Relaxed structures from a DFT study of one H2 molecule in amorphous TiO2

They can include metastable forms, forms that only their symmetry keeps from distorting, and reference structures, such as a clean host or a free molecule. Many lattices were held, and may come from another functional. Learned potentials proposed many of the starting structures, and made any amorphous part.

A cell of the film with one added H2 (2 H, 72 O and 36 Ti atoms), relaxed in r2SCAN+rVV10:
110
Lattice="10.5975 0.0879 -0.1229 0.0894 10.5452 -0.0913 -0.128 -0.0892 11.1248" pbc="T T T"
Ti 2.949 2.247 0.005
O 5.24 6.202 -0.034
O 9.892 7.137 -0.004
Ti 10.566 8.759 0.01
O 8.81 9.533 0.021
Ti 6.637 4.931 0.103
O 10.506 4.602 0.41
O 7.176 1.04 0.635
O 3.604 4.037 0.662
O 1.358 2.343 0.892
O 4.009 8.555 0.94
Ti 10.349 1.408 0.959
O 4.385 1.654 1.028
O 0.744 10.275 1.139
O 6.853 3.491 1.242
O 6.633 8.242 1.219
Ti 2.666 6.994 1.535
Ti 7.774 9.858 1.477
O 1.118 8.008 1.567
Ti 5.913 1.85 1.888
O 7.202 5.778 2.049
Ti 0.601 4.045 2.125
O 1.927 5.394 2.128
O 9.077 0.432 2.256
O 9.889 2.725 2.27
O 6.003 10.56 2.405
O 4.175 6.166 2.507
Ti 4.481 9.439 2.478
O 2.973 0.097 2.831
Ti 1.44 9.563 2.799
O 5.093 3.429 2.931
Ti 3.528 4.42 2.896
O 8.263 8.789 3.011
Ti 6.987 7.312 3.137
O 2.958 8.245 3.127
O 2.149 3.106 3.213
Ti 6.821 4.282 3.159
O 7.316 2.251 3.399
O 10.446 5.032 3.439
Ti 8.99 1.648 3.631
O 5.385 8.207 3.663
O 0.778 0.658 3.821
O 0.428 8.767 4.143
Ti 2.373 1.542 4.152
O 6.048 5.78 4.309
Ti 3.981 6.918 4.31
O 8.066 4.418 4.524
O 3.535 4.966 4.65
O 8.118 7.124 4.643
O 4.08 1.281 4.819
Ti 9.203 8.663 4.806
O 8.923 0.265 5.015
O 9.968 2.682 4.992
O 2.231 6.871 4.992
Ti 9.977 4.502 5.059
H 5.765 2.991 5.242
H 5.273 3.545 5.283
O 6.282 10.161 5.385
O 3.152 9.437 5.537
Ti 1.588 8.516 5.794
O 1.746 1.911 5.897
Ti 7.204 5.6 5.907
O 10.354 7.636 5.943
Ti 4.558 0.112 6.099
O 4.337 6.784 6.228
Ti 0.021 1.09 6.334
O 0.902 4.964 6.368
O 9.038 5.434 6.478
Ti 2.814 5.554 6.487
O 8.367 9.027 6.475
Ti 7.538 0.269 6.56
O 0.662 9.999 6.562
O 6.674 7.106 6.949
O 6.139 1.537 6.986
O 3.308 3.829 6.989
O 6.586 4.361 7.135
O 8.963 1.489 7.191
Ti 10.479 6.38 7.276
O 1.828 7.332 7.374
O 4.913 9.297 7.545
O 3.512 0.917 7.645
Ti 2.44 2.395 7.657
Ti 4.887 7.488 7.893
O 0.642 1.919 8.065
Ti 7.732 8.187 8.078
Ti 6.14 2.959 8.227
O 7.546 10.124 8.447
O 3.612 5.966 8.489
O 9.129 7.194 8.456
Ti 9.539 2.364 8.79
O 9.663 4.088 8.813
O 0.699 5.947 9.112
Ti 4.166 10.356 9.14
O 7.554 2.359 9.182
Ti 2.076 7.297 9.295
O 6.283 7.619 9.255
O 5.26 1.412 9.374
O 3.754 8.338 9.42
O 2.785 3.226 9.496
O 5.44 4.046 9.761
O 0.936 8.609 9.815
Ti 6.813 0.651 9.95
O 2.741 0.545 10.178
Ti 3.727 4.792 10.177
Ti 9.761 5.494 10.17
O 7.906 5.315 10.346
O 9.656 1.453 10.404
O 5.593 9.838 10.363
O 2.564 6.323 10.867
Ti 5.36 7.985 10.911

A cell of the film with one added H2 (2 H, 72 O and 36 Ti atoms), relaxed in r2SCAN+rVV10:
110
Lattice="10.5975 0.0879 -0.1229 0.0894 10.5452 -0.0913 -0.128 -0.0892 11.1248" pbc="T T T"
Ti 2.963 2.272 0.044
O 5.252 6.209 -0.048
O 9.87 7.116 0.014
Ti 10.556 8.732 0.036
O 8.804 9.52 0.018
Ti 6.632 4.927 0.082
O 10.524 4.604 0.42
O 7.153 1.035 0.634
O 3.663 4.045 0.672
O 1.365 2.354 0.91
O 3.994 8.545 0.943
Ti 10.356 1.405 0.964
O 4.373 1.675 1.107
O 0.749 10.266 1.134
O 6.813 3.498 1.24
O 6.599 8.272 1.229
Ti 2.675 6.981 1.543
Ti 7.772 9.858 1.469
O 1.126 7.989 1.577
Ti 5.919 1.842 1.927
O 7.209 5.794 2.027
Ti 0.615 4.042 2.137
O 1.952 5.374 2.142
O 9.078 0.441 2.237
O 9.894 2.73 2.266
O 6.014 10.564 2.436
O 4.189 6.154 2.514
Ti 4.499 9.424 2.474
Ti 1.451 9.568 2.794
O 2.995 0.085 2.856
Ti 3.551 4.408 2.943
O 8.28 8.783 2.99
O 5.132 3.427 3.05
Ti 6.836 4.294 3.139
Ti 6.994 7.32 3.12
O 2.973 8.238 3.137
O 2.168 3.097 3.232
O 7.335 2.265 3.398
O 10.456 5.032 3.446
Ti 8.998 1.649 3.622
O 5.392 8.205 3.67
O 0.779 0.66 3.795
O 0.428 8.758 4.117
Ti 2.383 1.53 4.166
O 6.048 5.779 4.298
Ti 3.993 6.919 4.306
O 8.07 4.429 4.513
O 8.113 7.132 4.633
O 3.534 4.981 4.67
O 4.107 1.34 4.822
Ti 9.21 8.66 4.795
O 8.891 0.267 4.991
O 9.967 2.685 4.987
O 2.231 6.884 4.993
Ti 9.97 4.506 5.063
O 6.269 10.142 5.381
O 3.09 9.517 5.563
Ti 1.58 8.521 5.769
O 1.739 1.897 5.903
Ti 7.181 5.591 5.889
O 10.344 7.608 5.916
Ti 4.591 0.189 6.109
O 4.331 6.817 6.227
Ti 0.001 1.099 6.33
O 0.891 4.963 6.372
Ti 7.541 0.257 6.535
O 9.017 5.423 6.493
Ti 2.803 5.584 6.495
O 8.366 9.024 6.466
O 0.551 9.978 6.49
O 6.114 1.513 6.954
O 3.29 3.86 6.99
O 6.489 4.297 7
O 6.673 7.09 6.964
O 8.943 1.496 7.177
Ti 10.463 6.38 7.269
O 1.808 7.332 7.375
O 4.86 9.315 7.54
O 3.573 1.04 7.653
Ti 2.425 2.434 7.655
Ti 4.887 7.504 7.894
H 2.368 9.843 7.916
O 0.635 1.87 8.078
Ti 7.737 8.191 8.076
Ti 6.108 2.94 8.19
O 7.533 10.128 8.437
O 3.605 5.976 8.48
O 9.14 7.207 8.46
H 2.015 9.849 8.58
Ti 9.53 2.346 8.79
O 9.679 4.065 8.821
O 7.533 2.364 9.143
O 0.697 5.932 9.114
Ti 4.132 10.358 9.139
Ti 2.076 7.258 9.297
O 6.296 7.645 9.255
O 5.251 1.423 9.377
O 2.767 3.242 9.517
O 3.783 8.297 9.46
O 5.443 4.061 9.716
Ti 6.796 0.656 9.944
O 0.935 8.569 9.854
Ti 3.731 4.784 10.173
Ti 9.769 5.478 10.178
O 2.774 0.566 10.26
O 7.913 5.289 10.333
O 5.564 9.853 10.349
O 9.634 1.456 10.417
O 2.563 6.296 10.873
Ti 5.34 7.99 10.892

A cell of the film with one added H2 (2 H, 72 O and 36 Ti atoms), relaxed in r2SCAN+rVV10:
110
Lattice="10.5975 0.0879 -0.1229 0.0894 10.5452 -0.0913 -0.128 -0.0892 11.1248" pbc="T T T"
O 5.251 6.238 -0.018
O 9.932 7.14 0.023
Ti 10.582 8.773 0.028
O 8.823 9.54 0.035
Ti 2.974 2.258 0.05
Ti 6.632 4.933 0.194
O 0.125 4.505 0.553
O 7.145 1.054 0.657
O 3.671 4.052 0.692
O 1.396 2.312 0.945
Ti 10.359 1.432 0.981
O 4.011 8.574 0.961
O 4.373 1.659 1.12
O 6.629 8.272 1.233
O 0.737 10.282 1.159
O 6.779 3.485 1.308
Ti 7.788 9.876 1.479
Ti 2.686 6.996 1.558
O 1.145 8.021 1.584
Ti 5.903 1.837 1.976
O 7.161 5.791 2.084
Ti 0.661 4.044 2.22
O 1.967 5.411 2.203
O 9.077 0.466 2.258
O 9.895 2.761 2.275
O 4.203 6.171 2.543
Ti 4.486 9.445 2.503
O 6.017 10.561 2.459
Ti 1.445 9.579 2.817
O 2.984 0.103 2.885
Ti 3.564 4.438 2.98
O 8.276 8.805 3.011
O 5.112 3.408 3.107
Ti 6.816 4.29 3.2
Ti 6.984 7.339 3.151
O 2.97 8.252 3.152
O 2.165 3.121 3.259
O 7.34 2.265 3.449
O 10.458 5.055 3.476
Ti 9.014 1.669 3.65
O 5.388 8.222 3.694
O 0.771 0.689 3.818
Ti 2.375 1.548 4.199
O 0.429 8.797 4.157
O 6.028 5.79 4.334
Ti 3.971 6.945 4.341
O 8.069 4.455 4.539
O 8.106 7.145 4.647
O 3.521 4.999 4.705
Ti 9.198 8.677 4.809
O 4.089 1.355 4.859
O 8.929 0.287 5.025
O 9.971 2.717 5.015
O 2.217 6.906 5.022
Ti 9.966 4.536 5.101
O 6.272 10.189 5.37
O 3.121 9.501 5.557
Ti 1.584 8.556 5.818
O 1.729 1.911 5.932
Ti 7.135 5.593 5.909
O 10.335 7.654 5.945
Ti 4.578 0.175 6.124
O 4.313 6.832 6.25
Ti 0 1.108 6.362
O 0.879 5.003 6.397
O 9.002 5.449 6.524
Ti 2.788 5.591 6.527
O 8.334 9.057 6.468
Ti 7.525 0.292 6.553
O 0.625 10.016 6.596
O 6.337 4.233 6.846
O 6.069 1.502 6.998
O 3.258 3.852 7.028
O 6.651 7.116 6.966
O 8.932 1.525 7.194
Ti 10.435 6.425 7.303
O 1.812 7.372 7.4
O 4.911 9.33 7.553
O 3.486 0.942 7.684
Ti 2.411 2.417 7.701
Ti 4.879 7.525 7.902
O 0.607 1.941 8.098
Ti 7.714 8.246 8.082
Ti 6.063 2.971 8.183
H 7.801 5.144 8.432
O 3.602 5.994 8.502
O 9.148 7.32 8.462
O 7.534 10.173 8.46
H 7.205 5.532 8.62
Ti 9.503 2.386 8.813
O 9.647 4.11 8.872
O 7.508 2.409 9.125
O 0.691 5.968 9.124
Ti 4.149 10.374 9.159
Ti 2.075 7.306 9.312
O 6.287 7.647 9.272
O 5.227 1.469 9.402
O 3.754 8.362 9.439
O 2.786 3.244 9.538
O 5.469 4.112 9.732
O 0.955 8.633 9.84
Ti 6.784 0.706 9.964
O 2.745 0.561 10.227
Ti 3.743 4.803 10.199
Ti 9.859 5.46 10.274
O 9.613 1.501 10.439
O 5.585 9.876 10.361
O 8.042 5.209 10.686
O 2.565 6.323 10.89
Ti 5.358 8.003 10.923

A cell of the film with one added H2 (2 H, 72 O and 36 Ti atoms), relaxed in r2SCAN+rVV10:
110
Lattice="10.5975 0.0879 -0.1229 0.0894 10.5452 -0.0913 -0.128 -0.0892 11.1248" pbc="T T T"
O 5.252 6.217 -0.071
O 9.929 7.047 -0.075
Ti 2.967 2.218 -0.023
Ti 6.65 4.915 0.038
Ti 10.545 8.687 0.032
O 8.758 9.44 0.093
H 7.659 7.293 0.325
O 10.613 4.529 0.386
O 7.13 1.033 0.64
O 3.644 4.024 0.636
Ti 10.367 1.374 0.94
O 1.383 2.283 0.866
O 3.902 8.522 0.862
O 4.378 1.652 1.033
O 0.744 10.233 1.121
O 6.801 3.532 1.221
O 6.304 8.451 1.423
Ti 2.66 6.969 1.504
Ti 7.74 9.896 1.509
O 1.099 7.957 1.578
Ti 5.885 1.847 1.927
O 7.207 5.845 2.021
Ti 0.66 3.997 2.14
O 1.96 5.357 2.125
O 9.073 0.434 2.234
O 9.919 2.705 2.242
Ti 4.587 9.326 2.428
O 4.194 6.152 2.487
O 5.885 0.113 2.629
O 3.039 0.058 2.828
Ti 1.487 9.566 2.77
Ti 3.562 4.407 2.911
O 5.138 3.416 3.028
O 8.243 8.773 2.99
Ti 6.847 4.309 3.112
O 2.988 8.221 3.087
O 2.192 3.064 3.177
Ti 6.947 7.317 3.171
O 7.364 2.295 3.366
O 10.482 5 3.423
Ti 9.01 1.661 3.609
O 0.808 0.641 3.778
O 5.357 8.204 3.771
Ti 2.43 1.494 4.113
O 0.437 8.768 4.112
O 6.044 5.753 4.284
Ti 3.942 6.904 4.294
O 8.089 4.441 4.478
O 3.508 4.958 4.638
O 8.115 7.119 4.629
O 4.116 1.359 4.841
Ti 9.216 8.661 4.765
O 8.927 0.259 4.976
O 9.978 2.681 4.975
Ti 9.982 4.498 5.046
O 2.202 6.875 4.972
O 6.28 10.155 5.359
O 3.114 9.49 5.497
Ti 1.581 8.528 5.764
O 1.748 1.877 5.868
Ti 7.186 5.58 5.871
O 10.34 7.62 5.903
Ti 4.567 0.131 6.072
O 4.309 6.774 6.193
Ti 0.029 1.069 6.303
O 0.888 4.972 6.351
O 8.356 9.029 6.432
Ti 7.54 0.264 6.517
O 9.018 5.406 6.481
Ti 2.791 5.55 6.482
O 0.619 9.97 6.546
O 6.646 7.082 6.897
O 6.115 1.513 6.952
O 3.283 3.827 6.969
O 6.501 4.287 6.986
O 8.961 1.482 7.149
Ti 10.437 6.389 7.25
O 1.82 7.361 7.361
O 4.871 9.296 7.509
O 3.526 0.928 7.63
Ti 2.427 2.377 7.616
Ti 4.847 7.477 7.857
Ti 7.691 8.192 8.014
O 0.653 1.831 8.052
Ti 6.125 2.934 8.171
O 9.092 7.221 8.411
O 7.536 10.123 8.424
O 3.589 5.965 8.454
Ti 9.55 2.291 8.766
O 9.763 4.002 8.758
O 7.552 2.347 9.123
O 0.685 5.935 9.065
Ti 4.179 10.351 9.104
O 6.22 7.61 9.177
Ti 2.047 7.284 9.273
O 5.264 1.413 9.366
O 3.748 8.327 9.417
O 2.777 3.214 9.476
O 5.446 4.06 9.702
O 0.912 8.581 9.834
Ti 6.82 0.659 9.938
O 2.753 0.521 10.156
Ti 3.712 4.765 10.153
Ti 9.829 5.362 10.151
O 7.996 5.057 10.29
O 5.604 9.822 10.327
O 9.609 1.385 10.4
H 7.52 7.156 10.712
O 2.542 6.279 10.834
Ti 5.27 7.989 10.871
